Relaxed surfaces of Cd3ZnTe4 (P-43m)

Miller indices refer to the conventional cell with roughly a = 6.5 Å. A slab's termination, or an adsorbate's site, needn't be the most stable one. Unless it was free, the lattice is the bulk crystal's, which may come from another functional.

A (110) slab (9 Cd, 12 Te and 3 Zn atoms), relaxed in r2SCAN with the first 8 atoms held:
24
Lattice="6.4451 0 0 0 9.1147 0 0 0 25.8706" pbc="T T F"
Te 1.543 4.557 11.747
Cd 3.223 2.279 11.845
Cd 3.223 6.836 11.845
Te 1.543 0 11.942
Zn 0 0 14.123
Te 4.903 2.181 14.123
Cd 0 4.557 14.123
Te 4.903 6.933 14.123
Te 1.522 0 7.032
Te 1.304 4.557 7.208
Cd 2.779 2.313 7.87
Cd 2.779 6.801 7.87
Cd 0.102 0 9.462
Zn 0.044 4.557 9.51
Te 4.947 2.364 9.597
Te 4.947 6.751 9.597
Te 1.605 0 16.252
Cd 3.306 2.275 16.503
Te 1.595 4.557 16.455
Cd 3.306 6.84 16.503
Cd 6 0 18.129
Zn 6.007 4.557 18.079
Te 4.804 2.397 18.887
Te 4.804 6.718 18.887

A (100) slab (6 Cd, 8 Te and 2 Zn atoms), relaxed in r2SCAN:
16
Lattice="6.4451 0 0 0 6.4451 0 0 0 27.2701" pbc="T T F"
Cd 3.223 0 8.679
Te 5.176 1.757 8.801
Te 1.269 4.688 8.801
Zn 0 0 10.417
Cd 3.223 3.223 10.355
Te 1.598 1.507 11.958
Te 4.847 4.938 11.958
Cd 0 3.223 13.539
Cd 3.223 0 13.731
Te 4.938 1.598 15.312
Te 1.507 4.847 15.312
Zn 0 0 16.853
Cd 3.223 3.223 16.915
Te 1.757 1.269 18.469
Te 4.688 5.176 18.469
Cd 0 3.223 18.591

A (310) slab (18 Cd, 24 Te and 6 Zn atoms), relaxed in r2SCAN with the first 24 atoms held:
48
Lattice="6.4451 0 0 0 20.3811 0 0 0 29.6658" pbc="T T F"
Te 1.543 1.063 12.198
Cd 0 6.114 12.285
Zn 0 16.305 12.285
Te 1.543 11.166 12.372
Cd 3.223 3.057 13.304
Te 4.903 8.239 13.348
Cd 3.223 13.248 13.304
Te 4.903 18.256 13.261
Te 1.543 15.329 14.236
Cd 0 0 14.323
Zn 0 10.191 14.323
Te 1.543 5.052 14.41
Cd 3.223 7.133 15.342
Te 4.903 12.142 15.299
Cd 3.223 17.324 15.342
Te 4.903 2.125 15.386
Te 1.543 9.215 16.275
Zn 0 4.076 16.362
Cd 0 14.267 16.362
Te 1.543 19.319 16.448
Te 4.903 6.027 17.337
Cd 3.223 1.019 17.381
Cd 3.223 11.21 17.381
Te 4.903 16.392 17.424
Te 1.147 3.086 8.153
Cd 3.119 1.392 8.59
Te 5.081 20.146 9.242
Cd 2.626 4.836 9.798
Te 1.345 7.225 10.019
Zn 6.346 1.888 10.241
Te 1.274 17.416 10.187
Cd 3.234 15.7 10.617
Te 4.872 3.946 11.185
Te 5.194 14.111 11.346
Cd 3.167 19.286 11.251
Cd 2.771 8.837 11.719
Cd 5.97 8.444 17.977
Te 1.787 3.377 18.27
Zn 6.404 18.401 18.404
Te 1.506 13.24 18.516
Cd 6.441 1.622 19.05
Cd 3.122 15.44 19.441
Te 4.671 20.104 19.527
Te 4.624 10.169 19.647
Zn 5.843 12.402 19.81
Te 1.675 17.706 20.391
Cd 6.344 15.872 21.032
Te 4.576 13.97 21.496

A (331) slab (21 Cd, 28 Te and 7 Zn atoms), relaxed in r2SCAN with the first 24 atoms held:
56
Lattice="9.1147 0 0 4.5574 19.8651 0 0 0 23.7317" pbc="T T F"
Te 9.115 13.547 10.147
Te 2.376 3.726 10.273
Te 6.739 3.726 10.273
Te 4.557 13.503 10.337
Zn 4.557 5.228 10.627
Cd 9.115 5.228 10.627
Cd 6.836 15.16 10.627
Cd 11.393 15.16 10.627
Te 9.115 19.82 11.626
Te 2.376 9.999 11.752
Te 6.739 9.999 11.752
Te 4.557 19.776 11.815
Cd 2.279 1.568 12.106
Cd 6.836 1.568 12.106
Zn 4.557 11.501 12.106
Cd 9.115 11.501 12.106
Te 4.557 6.229 13.104
Te 6.739 16.273 13.231
Te 11.491 16.273 13.231
Te 9.115 6.184 13.294
Cd 2.279 7.841 13.584
Cd 6.836 7.841 13.584
Zn 4.557 17.774 13.584
Cd 9.115 17.774 13.584
Te 9.115 0.883 7.107
Te 4.557 0.618 7.206
Te 6.956 10.818 7.169
Te 11.273 10.818 7.169
Cd 4.557 11.779 8.109
Cd 2.32 1.861 8.168
Cd 6.794 1.861 8.168
Zn 9.115 11.781 8.185
Te 9.115 7.137 8.651
Te 6.929 17.145 8.703
Te 11.3 17.145 8.703
Te 4.557 7.047 8.776
Cd 2.29 8.67 9.049
Cd 6.825 8.67 9.049
Cd 4.557 18.613 8.995
Zn 9.115 18.558 9.038
Cd 4.557 3.922 14.505
Zn 9.115 3.945 14.471
Cd 6.836 13.888 14.507
Cd 11.393 13.888 14.507
Te 4.557 12.355 14.706
Te 2.166 2.603 14.922
Te 6.949 2.603 14.922
Te 9.115 12.391 14.971
Zn 9.115 9.933 15.901
Cd 6.798 19.84 15.867
Cd 11.431 19.84 15.867
Cd 4.557 9.85 15.952
Te 4.557 18.305 16.199
Te 2.146 8.588 16.366
Te 6.968 8.588 16.366
Te 9.115 18.479 16.378
